Relaxed point defects in Mg2TeSe (R3m)

Each is one defect in a periodic cell, named by the atoms that it adds and removes. Nearby atoms may have rearranged, and its site needn't be the most stable one. Unless it was free, the lattice is the bulk crystal's, which may come from another functional.

One interstitial Mg atom (Mg49Se24Te24, charge +2), relaxed in r2SCAN+rVV10:
97
Lattice="4.3679 -12.609 -7.1566 8.7358 -10.0872 7.1566 -10.9197 -11.3481 0" pbc="T T T"
Mg -6.451 -23.895 -7.068
Se -2.2 -23.955 -4.566
Se -4.374 -20.183 -4.567
Se -0.021 -20.183 -4.568
Se -2.189 -16.397 -4.552
Se 2.169 -16.393 -4.554
Se 6.525 -16.374 -4.564
Se -0.007 -12.623 -4.55
Se 2.185 -8.859 -4.564
Se 4.36 -12.612 -4.547
Mg -4.36 -25.206 -3.807
Mg -0.015 -25.216 -3.841
Mg -6.539 -21.434 -3.804
Mg -2.196 -21.442 -3.821
Mg 2.162 -21.441 -3.847
Mg -4.381 -17.668 -3.818
Mg -0.017 -17.68 -3.818
Mg 4.357 -17.666 -3.829
Mg -2.206 -13.877 -3.806
Mg 2.175 -13.876 -3.811
Mg -0.017 -10.092 -3.824
Te 2.196 -29.02 -1.063
Te -0.001 -25.233 -1.059
Te 4.359 -25.211 -1.063
Te 2.188 -21.433 -1.07
Te 6.511 -21.432 -1.085
Te 10.908 -21.413 -1.07
Te 4.365 -17.667 -1.061
Te 8.723 -17.694 -1.071
Te 0.01 -17.645 -1.051
Te -6.567 -13.857 -1.067
Te -4.376 -10.099 -1.059
Te -0.027 -10.089 -1.057
Te -2.206 -6.345 -1.079
Te 2.137 -6.296 -1.072
Te -2.181 -21.435 -1.024
Te -4.38 -17.648 -1.045
Te -2.196 -13.873 -1.039
Te 2.172 -13.872 -1.043
Te 6.546 -13.886 -1.018
Te 4.346 -10.084 -1.018
Mg -4.374 -22.698 -0.056
Mg 4.376 -30.259 0.032
Mg 2.176 -26.489 0.007
Mg 0.023 -22.706 -0.019
Mg 4.34 -22.701 0.023
Mg -2.178 -18.892 -0.013
Mg 2.182 -18.923 0.012
Mg 6.533 -18.92 0.019
Mg 4.345 -15.156 -0.002
Mg 8.748 -15.165 -0.021
Mg -4.38 -15.126 0.013
Mg -0.016 -15.131 0.022
Mg -2.202 -11.355 0.023
Mg 2.145 -11.35 0
Mg -6.541 -11.348 0.032
Mg -4.387 -7.6 0.034
Mg -0.019 -7.583 0.018
Mg 4.34 -7.538 -0.02
Mg 0.003 -30.132 0.066
Mg 6.405 -26.562 0.084
Mg 8.615 -22.643 0.092
Mg -8.625 -15.194 0.065
Mg -2.199 -3.911 0.089
Se 2.185 -26.497 2.568
Se 0.041 -22.694 2.557
Se 4.373 -22.705 2.578
Se -2.159 -18.885 2.563
Se 2.188 -18.926 2.576
Se 6.548 -18.934 2.573
Se 4.351 -15.179 2.57
Se 8.743 -15.19 2.552
Se -4.384 -15.125 2.574
Se -0.007 -15.128 2.586
Se 6.541 -11.353 2.629
Se -2.21 -11.347 2.582
Se 2.125 -11.335 2.571
Se -0.026 -7.56 2.571
Se 4.32 -7.531 2.552
Mg -2.024 -24.06 3.192
Mg -4.378 -19.989 3.19
Mg 4.185 -12.709 3.21
Mg 0.024 -27.768 3.308
Mg 2.215 -23.982 3.306
Mg 0.018 -20.169 3.293
Mg 4.365 -20.189 3.32
Mg -6.562 -16.357 3.306
Mg -2.194 -16.357 3.307
Mg 2.148 -16.419 3.309
Mg 6.544 -16.429 3.298
Mg -0.055 -12.616 3.31
Mg 2.143 -8.81 3.293
Mg 6.533 -11.358 5.173
Te 0.028 -20.16 6.079
Te 2.194 -16.402 6.095
Te 4.321 -12.634 6.097
Te 8.75 -12.626 6.084
